Relaxed structures: amorphous Sb40As15Se33S12

A learned potential made each cell by melting and quenching, and DFT then relaxed it at 0 K.

A cell of the glass, with its volume free (As15S12Sb39Se32), relaxed in r2SCAN+rVV10:
98
Lattice="14.208 0 0 0 14.208 0 0 0 14.208" pbc="T T T"
Sb 2.023 6.285 0.114
Sb 4.024 2.785 0.29
Sb 11.75 9.895 0.267
As 5.934 5.768 0.445
As 8.404 5.439 0.629
Se 6.891 0.237 0.754
As 11.381 0.705 0.816
As 8.303 2.983 1.007
Sb 3.846 9.255 1.064
As 6.052 10.71 1.351
Sb 0.176 2.912 1.497
Se 13.449 8.301 1.609
As 10.653 2.816 1.831
Se 9.113 8.764 1.78
Sb 9.748 13.056 1.973
Sb 12.015 6.164 2.162
Se 11.752 11.404 2.389
Sb 4.895 0.185 2.546
Se 2.603 2.733 2.481
Se 5.736 6.74 2.693
Se 2.004 10.313 2.727
Sb 0.57 12.742 2.729
Se 0.104 5.1 2.901
Sb 8.351 6.66 3.078
Se 13.551 1.181 3.242
As 5.524 11.915 3.436
Sb 5.589 3.802 3.637
S 2.493 13.698 4.07
Sb 9.687 2.259 4.301
Se 10.204 13.94 4.425
Se 6.037 1.323 4.561
As 7.667 11.356 4.65
Se 6.903 9.085 4.75
Se 11.489 8.244 4.884
Sb 3.222 11.471 4.917
Se 13.903 11.919 5.07
Sb 13.861 9.27 5.184
As 3.621 4.452 5.374
S 7.131 4.518 5.415
Se 3.766 8.163 5.451
Se 11.547 3.271 5.828
Sb 1.789 6.455 5.809
Sb 13.431 1.485 6.023
Sb 3.041 1.954 6.378
S 0.866 3.148 6.903
Se 4.815 13.143 6.862
Se 9.21 6.207 7.032
Sb 5.447 5.061 7.187
Sb 7.678 8.412 7.314
S 9.458 10.064 7.343
Sb 7.013 11.655 7.268
Sb 11.412 8.013 7.527
Se 13.07 5.823 7.583
S 13.46 9.584 7.575
Se 1.635 13.913 7.737
Sb 4.021 8.656 8.033
Sb 8.565 14.017 7.952
Sb 11.286 12.809 8.057
As 4.974 2.611 8.23
Se 2.166 10.422 8.329
As 2.55 6.414 8.368
Se 12.392 0.965 8.632
Sb 3.41 12.566 9.135
Se 9.289 2.649 9.346
Sb 0.154 7.078 9.414
Sb 8.366 5.395 9.503
Sb 0.585 0.878 9.822
Sb 11.794 3.693 10.176
Sb 3.636 3.635 10.319
Se 7.806 8.009 10.321
S 7.863 13.655 10.298
Sb 9.438 10.843 10.604
As 11.369 12.678 10.693
Sb 13.309 10.835 10.839
Sb 7.334 1.872 10.948
Se 11.313 9.026 10.922
Se 10.444 5.777 10.984
Se 14.196 5.01 11.091
Sb 5.296 7.532 11.095
S 0.976 13.078 11.068
Se 3.919 1.143 11.19
Se 4.936 10.355 11.345
Se 5.751 4.687 11.457
S 2.554 7.557 12.148
S 12.335 2.259 12.184
As 10.503 0.983 12.703
Sb 2.706 10.062 12.667
As 9.001 2.926 12.85
Sb 13.665 6.802 13.051
Se 8.746 10.952 13.198
Sb 2.364 0.729 13.279
S 2.287 4.093 13.256
Sb 8.735 8.285 13.399
Se 13.567 11.371 13.413
Sb 5.837 12.535 13.519
As 6.04 7.996 13.616
S 12.04 5.282 14.069
S 3.378 12.869 14.143

A cell of the glass, with its volume free (As15S12Sb41Se34), relaxed in r2SCAN+rVV10:
102
Lattice="14.4106 0 0 0 14.4106 0 0 0 14.4106" pbc="T T T"
S 5.433 13.089 0.013
Sb 9.606 3.338 0.329
Sb 10.805 10.279 0.586
S 3.589 9.348 0.717
Se 0.501 10.877 0.999
Se 8.679 11.751 1.186
Sb 12.294 6.721 1.409
Sb 2.006 12.96 1.449
Se 11.644 2.21 1.484
Sb 2.182 2.847 1.455
Se 14.273 4.825 1.688
S 9.885 8.375 1.809
Sb 5.765 9.241 1.788
Se 4.454 1.489 2.163
Sb 6.286 3.421 2.202
S 3.414 4.794 2.175
Sb 1.612 6.668 2.212
Se 9.3 5.045 2.396
Sb 14.149 14.32 2.696
S 8.055 1.692 2.835
Sb 10.162 13.183 2.818
Se 5.456 11.486 3.035
Se 13.507 8.13 3.211
S 11.716 11.328 3.322
As 0.896 2.084 3.754
Se 4.824 7.877 3.9
Sb 10.887 9.071 4.237
Se 2.235 10.509 4.247
Sb 6.765 0.16 4.3
Sb 10.12 3.769 4.466
Sb 2.894 0.552 4.592
As 5.956 4.62 4.615
Sb 7.526 6.993 4.606
As 1.878 6.243 4.879
Se 8.6 12.83 4.859
Sb 13.925 12.741 5.13
Sb 4.651 10.204 5.185
Sb 13.827 5.34 5.306
Se 10.024 6.101 5.656
Sb 1.111 8.648 5.74
Se 8.731 9.599 5.745
As 7.753 3.546 5.788
Se 12 14.263 5.948
Se 3.76 2.538 5.994
S 1.143 14.229 6.48
As 7.519 1.266 6.627
Se 12.179 9.829 6.647
Se 4.632 13.139 6.847
As 0.512 3.449 6.915
S 6.758 7.054 6.987
Se 3.048 8.588 7.5
Sb 3.617 5.992 7.647
As 11.283 12.741 7.722
Sb 7.335 12.034 7.834
Sb 2.298 12.466 7.843
Sb 5.099 1.303 7.859
Sb 8.167 5.248 7.851
Sb 13.942 6.679 7.885
As 12.719 2.954 7.961
Sb 10.306 8.69 7.99
As 1.349 4.939 8.734
Se 11.969 5.153 8.678
Se 6.028 3.83 8.81
Sb 13.952 9.825 8.925
Se 13.355 12.523 8.985
Se 5.499 10.712 9.128
Se 10.477 0.047 9.271
Sb 1.882 1.812 9.438
As 8.987 10.56 9.363
Sb 7.864 14.348 9.646
As 13.624 1.826 10.087
Se 4.374 6.924 10.058
S 12.023 9.022 10.108
As 7.061 9.156 10.153
As 2.089 13.644 10.266
As 4.47 13.745 10.871
Sb 5.504 4.847 11.194
Se 1.175 9.446 11.227
Se 7.972 5.846 11.281
Sb 10.915 3.886 11.365
Sb 10.37 11.76 11.377
Se 2.826 2.943 11.561
Se 13.526 3.629 11.676
As 7.849 12.653 11.733
Sb 14.369 7.29 11.904
Se 10.327 1.495 12.414
Se 9.846 9.475 12.629
Sb 4.336 11.726 12.642
Se 6.491 1.964 12.724
Sb 6.919 10.049 12.714
Sb 4.062 1.023 12.935
Sb 3.831 8.011 12.993
Sb 14.243 12.009 13.178
Se 1.941 6.254 13.286
S 10.834 5.126 13.493
Sb 7.575 7.113 13.552
Sb 12.602 1.184 13.668
S 1.224 13.997 13.719
Sb 7.612 14.219 13.882
S 5.299 6.267 14
Se 13.262 8.408 14.03
Se 11.917 13.065 14.045

A cell of the glass, with its volume free (As15S12Sb39Se32), relaxed in r2SCAN+rVV10:
98
Lattice="14.2163 0 0 0 14.2163 0 0 0 14.2163" pbc="T T T"
Sb 8.671 4.089 0.009
Se 0.194 3.966 0.334
As 7.595 9.472 0.295
S 4.466 11.931 0.327
As 9.482 6.589 0.399
As 11.234 10.77 1.088
S 10.705 3.253 1.16
Sb 2.965 10.011 1.251
Sb 12.443 5.028 1.638
Sb 6.139 7.622 1.64
Se 0.783 7.855 1.562
Sb 13.582 11.798 1.815
Sb 6.063 13.741 1.906
Sb 12.292 0.361 2.042
S 4.093 0.999 2.177
Sb 6.852 3.763 2.323
Se 3.635 5.316 2.343
Sb 2.226 13.571 2.279
As 9.782 12.48 2.421
Se 0.483 1.277 2.478
Se 7.972 1.406 2.893
S 4.644 9.088 2.971
As 8.54 10.413 3.176
Sb 0.153 9.483 3.476
Sb 8.928 5.25 3.747
As 2.73 3.583 3.783
Se 7.574 7.493 3.831
As 11.976 8.388 3.771
Sb 2.706 7.087 4.035
As 10.824 12.636 4.666
Se 2.627 13.063 4.821
Se 11.198 2.776 4.896
Sb 6.868 11.617 4.91
Se 1.211 5.041 4.978
Sb 10.309 10.001 5.171
Sb 4.899 3.735 5.444
As 0.471 12.237 5.452
Se 5.572 0.845 5.555
Sb 8.172 1.355 5.585
Sb 13.706 2.52 5.561
Se 4.675 6.523 5.8
Sb 13.027 7.253 5.983
Se 8.149 4.513 6.082
As 8.829 12.989 6.105
Se 2.624 9.483 6.275
S 10.766 6.349 6.371
Se 6.694 9.643 6.703
As 13.72 14.156 6.652
Sb 10.759 3.998 7.234
Se 12.997 9.4 7.487
S 13.361 3.559 7.694
Sb 3.532 3.189 7.947
Sb 3.762 7.848 7.928
Sb 1.234 11.027 7.868
Sb 11.753 12.764 8.034
As 1.336 0.81 8.065
As 2.963 13.212 8.118
Sb 5.283 0.831 8.208
As 9.969 8.683 8.443
Sb 7.773 7.054 8.459
Se 7.615 2.287 8.578
S 1.945 6.245 8.614
S 10.887 0.763 8.651
Sb 6.785 10.799 9.021
Se 5.187 4.903 9.127
Se 12.583 6.158 9.584
Se 9.339 10.728 9.566
Sb 8.77 0.264 9.824
Sb 0.019 8.185 9.919
Se 9.004 5.371 10.023
Se 13.37 12.553 10.063
Se 6.405 8.54 10.246
Sb 14.164 0.8 10.371
Se 2.619 10.217 10.493
Sb 3.531 12.589 10.674
Sb 10.65 7.47 10.772
Sb 3.158 5.919 10.872
Sb 6.617 3.586 11.043
S 5.027 1.632 11.092
S 2.037 3.71 11.076
S 12.501 9.468 11.238
Se 9.342 1.968 11.696
Se 1.824 14.187 11.944
Sb 13.477 4.754 12.232
Se 0.808 6.913 12.326
Se 9.036 12.452 12.584
Sb 3.522 2.644 12.801
Se 8.126 7.662 12.936
Sb 5.54 10.342 12.942
Sb 11.639 12.011 12.939
Se 5.09 4.738 13.054
S 3.869 8.619 13.647
Se 12.23 0.295 13.664
As 11.768 6.455 13.68
Sb 13.283 8.957 13.742
Se 0.531 11.246 13.736
Se 6.466 0.551 13.829
Sb 9.142 0.47 13.881

A cell of the glass, with its volume free (As15S12Sb41Se34), relaxed in r2SCAN+rVV10:
102
Lattice="14.4189 0 0 0 14.4189 0 0 0 14.4189" pbc="T T T"
As 10.311 9.757 0.084
Se 13.478 4.018 0.423
Sb 1.63 3.217 0.47
S 2.579 14.087 0.641
As 9.4 7.547 0.734
Sb 5.101 5.634 0.779
Sb 6.827 11.486 0.764
Se 10.266 13.832 0.846
S 13.059 7.976 1.019
Sb 11.734 1.898 1.108
As 4.427 2.912 1.055
Se 5.578 9.19 1.198
S 7.287 0.382 1.435
Sb 0.762 9.286 1.458
Se 13.691 0.395 2.086
Sb 2.467 5.838 2.096
Sb 5.107 0.721 2.514
Sb 11.836 12.227 2.509
Se 10.964 5.215 2.556
Sb 13.571 5.542 2.611
Sb 7.602 8.28 2.61
Sb 1.26 1.877 3.047
Se 6.413 5.994 2.953
S 9.947 10.622 3.005
Se 3.241 11.487 2.96
Se 8.726 3.002 3.28
As 1.561 7.871 3.603
Se 13.767 10.432 3.824
As 11.036 3.241 3.897
Se 3.456 4.26 3.958
Sb 3.707 9.288 4.324
Se 7.037 12.619 4.251
Se 14.135 3.504 4.379
Se 10.974 13.677 4.538
Sb 1.206 12.072 4.573
Se 5.701 1.954 4.777
Sb 8.184 1.314 5.129
Sb 9.346 11.686 5.146
Se 8.854 6.069 5.206
Se 12.487 6.659 5.346
Sb 1.863 5.095 5.893
Sb 9.768 8.296 6.153
Se 7.188 9.015 6.199
Se 2.238 10.392 6.288
Sb 5.571 11.787 6.286
Sb 10.698 4.721 6.433
As 3.954 13.964 6.562
Sb 14.015 0.772 6.789
Sb 6.222 4.702 6.813
As 2.665 2.69 6.924
Se 3.754 6.686 7.097
Se 8.422 3.018 7.175
Sb 14.028 7.555 7.153
Se 13.867 12.603 7.17
Se 7.482 12.541 7.937
Se 12.053 1.746 8.122
Sb 10.196 14.328 8.055
Sb 5.653 0.897 8.15
S 0.284 5.329 8.275
As 4.483 3.314 8.406
As 10.235 7.089 8.438
Sb 6.198 8.214 8.496
As 1.258 1.78 8.751
Se 12.244 8.413 8.807
Sb 2.929 12.874 8.776
Se 7.339 5.879 8.883
Sb 11.976 12.114 8.865
Se 4.388 10.663 9.215
Sb 2.853 6.1 9.642
Sb 14.009 3.639 9.983
S 7.804 9.351 10.012
Se 1.329 8.186 10.17
Sb 6.648 11.53 10.21
S 4.481 14.267 10.157
Se 9.363 0.065 10.54
S 6.966 2.59 10.476
S 13.249 13.383 10.563
Sb 9.396 2.663 10.955
S 4.606 7.211 11.191
Sb 2.871 1.942 11.299
As 9.959 6.946 11.464
Sb 14.248 11.42 11.708
Se 1.363 4.251 11.762
Sb 5.716 4.117 11.932
S 2.029 12.578 11.906
Sb 3.085 8.959 11.954
Sb 11.332 9.187 12.068
Se 12.24 1.395 12.887
Se 11.353 5.554 12.913
Sb 13.348 7.24 13.017
Sb 11.383 13.352 12.952
Sb 7.807 7.34 13.055
As 5.099 1.939 13.35
Se 8.453 10.729 13.26
Se 5.251 12.265 13.25
Sb 1.085 0.707 13.353
As 9.068 2.779 13.622
As 7.397 0.909 13.653
As 7.523 4.733 13.77
S 13.435 12.091 13.904
Se 2.113 7.65 14.036
Sb 2.848 11.82 14.154

A cell of the glass, with its volume free (As15S12Sb39Se32), relaxed in r2SCAN+rVV10:
98
Lattice="14.192 0 0 0 14.192 0 0 0 14.192" pbc="T T T"
S 10.651 9.752 0.556
S 9.067 13.142 0.614
Sb 6.239 0.66 0.667
Sb 5.721 12.026 0.983
Se 6.435 4.968 1.422
Sb 0.687 4.448 1.494
Sb 9.004 5.27 1.473
Sb 1.287 8.755 1.511
Sb 11.183 11.963 1.531
Se 12.769 2.819 1.644
Se 5.257 8.759 1.627
As 1.374 12.961 1.571
As 14.13 10.984 1.966
Se 12.12 6.601 2.384
S 1.98 2.559 2.609
As 3.579 12.148 2.564
Sb 10.084 1.323 2.703
S 8.498 7.568 2.658
Se 3.274 5.952 2.867
As 7.419 11.703 3.017
Se 5.709 1.313 3.118
Sb 5.857 6.758 3.197
Sb 3.394 9.583 3.349
Se 0.109 13.98 3.414
As 9.466 3.813 3.736
Sb 10.591 8.257 3.74
Sb 3.426 3.729 4.175
Sb 7.803 14.182 4.155
Sb 11.865 4.852 4.31
Sb 13.894 11.678 4.604
Sb 3.448 13.75 4.747
Se 11.475 0.644 4.799
As 5.987 10.888 4.889
Se 9.809 11.944 5.415
S 10.651 6.61 5.592
Se 0.572 8.275 5.642
Se 2.113 11.612 5.634
Sb 7.707 4.979 5.764
Se 1.574 4.659 5.917
Sb 8.208 9.699 5.863
As 7.525 2.266 6.095
As 5.688 13.049 6.083
Sb 2.828 7.082 6.201
Sb 0.16 1.503 6.447
Sb 10.196 2.258 6.631
Se 6.385 7.659 6.737
Se 11.81 9.491 6.901
Se 2.643 1.418 7.354
Se 13.674 13.391 7.541
As 5.197 4.324 7.661
Sb 10.684 11.679 7.821
As 9.196 4.585 7.944
Sb 13.934 8.579 8.109
Se 4.08 10.093 8.089
As 6.363 2.221 8.276
Sb 2.598 3.947 8.339
Se 8.431 10.326 8.378
Sb 4.384 12.635 8.415
Se 13.209 2.767 8.463
Se 13.098 6.134 8.488
S 2.686 6.823 8.581
Se 9.909 0.656 8.658
Sb 10.574 6.725 8.964
Sb 7.183 7.508 9.182
Sb 12.454 0.51 9.5
As 7.785 3.661 9.743
As 5.865 5.242 9.834
Sb 6.974 12.614 9.874
Sb 4.824 8.884 10.245
Se 13.268 11.557 10.556
Sb 1.556 12.217 10.687
Se 1.191 0.618 10.962
Se 4.31 2.773 11.009
S 10.363 5.341 11.031
Se 11.526 8.805 10.979
Se 1.399 8.804 11.266
Se 5.835 10.925 11.514
As 4.359 0.394 11.611
Sb 1.069 5.903 11.643
S 9.499 11.522 11.633
S 6.609 0.19 11.69
S 12.41 2.174 12.134
Se 8.133 7.942 12.502
Sb 13.408 9.716 12.502
Se 3.448 6.25 12.733
Sb 10.651 7.095 12.738
Sb 10.159 13.667 12.677
S 1.865 11.788 13.118
As 1.322 3.563 13.248
Sb 0.129 1.144 13.329
Sb 2.899 9.509 13.334
Sb 3.943 3.719 13.448
Se 13.674 6.67 13.506
Sb 8.443 10.302 13.539
Sb 11.453 3.807 13.725
S 12.294 12.879 13.723
Se 3.735 0.698 13.968
Se 9.136 2.771 14.113

A cell of the glass, with its volume free (As15S12Sb41Se34), relaxed in r2SCAN+rVV10:
102
Lattice="14.3872 0 0 0 14.3872 0 0 0 14.3872" pbc="T T T"
As 9.966 10.36 0.003
As 12.816 12.869 0.059
Se 13.356 9.519 0.2
S 3.025 9.575 0.553
Sb 0.589 6.904 0.721
Se 7.185 12.934 0.653
Sb 4.571 13.16 0.979
S 6.033 4.349 1.052
Sb 7.654 9.7 1.192
As 11.362 8.671 1.287
Sb 1.166 1.278 1.411
As 10.727 12.312 1.36
Se 1.583 4.6 1.803
Se 8.354 7.255 1.842
Se 1.426 12.99 1.765
Sb 9.611 4.67 2.018
S 13.239 1.516 2.148
Se 9.584 2.047 2.203
Sb 4.388 3.072 2.386
Se 13.705 7.412 2.956
Se 4.444 7.506 3.034
Sb 11.713 10.549 3.194
Sb 4.636 10.017 3.284
Sb 12.273 5.068 3.432
Se 6.085 1.334 3.451
S 1.969 1.608 3.751
Sb 1.843 5.92 4.076
Se 9.218 10.483 4.103
Sb 8.884 13.137 4.125
Sb 2.469 13.212 4.142
S 2.376 10.526 4.369
Sb 8.606 2.3 4.559
Sb 8.566 7.273 4.687
Se 4.017 4.461 4.769
As 7.422 4.763 4.783
As 11.222 6.917 5.084
Se 11.22 13.502 5.197
Se 11.187 3.102 5.334
S 0.411 13.217 5.423
Sb 0.142 1.33 5.473
Sb 5.148 6.83 5.736
Se 5.755 9.823 5.708
Se 0.324 4.501 5.769
Sb 5.262 0.144 6.026
Se 7.583 13.177 6.389
Se 2.752 7.474 6.662
As 2.443 1.541 6.85
Sb 3.294 10.047 6.756
Sb 10.474 5.131 6.923
Sb 10.166 0.675 7.066
As 2.197 3.981 7.265
Sb 7.331 4.228 7.495
S 8.716 7.571 7.494
Se 5.673 2.115 7.73
Se 0.475 10.64 7.656
Sb 13.594 8.36 7.765
Sb 9.234 9.831 8.029
Se 4.104 12.942 8.032
Se 12.507 1.306 8.145
Se 5.521 5.832 8.25
Sb 12.574 12.133 8.164
Se 12.548 5.367 8.479
As 11.729 9.754 9.093
Se 10.033 13.219 9.128
Sb 1.347 0.815 9.178
Sb 6.088 11.789 9.176
As 0.912 3.47 9.331
S 9.399 2.414 9.437
Se 4.769 9.578 9.635
Se 0.571 7.555 9.845
Sb 11.137 0.911 10.437
Sb 7.312 1.314 10.42
Sb 3.457 3.549 10.41
S 8.561 9.812 10.474
Sb 1.321 11.585 10.533
S 13.525 12.892 10.468
S 9.354 5.67 10.608
Sb 11.529 4.476 10.721
Sb 6.745 8.211 10.832
Se 3.207 1.03 10.975
As 0.556 9.213 11.537
Se 5.652 13.129 11.452
Se 6.349 3.299 11.832
Sb 12.304 9.455 12.068
Sb 11.677 12.267 12.105
Se 3.097 6.68 12.166
Sb 0.197 4.073 12.35
As 12.255 6.468 12.407
Se 8.901 0.522 12.454
Sb 7.897 12.436 12.596
Se 14.273 1.478 12.805
As 2.866 4.37 12.907
Sb 9.585 6.562 12.873
S 1.401 12.337 12.916
As 6.201 9.434 13.204
Sb 3.68 11.3 13.197
Se 9.628 4.14 13.858
Se 4.363 1.1 14.201
Sb 12.165 1.143 14.343
Sb 6.841 2.309 14.259
As 13.115 5.169 14.322
Sb 4.459 7.629 14.291
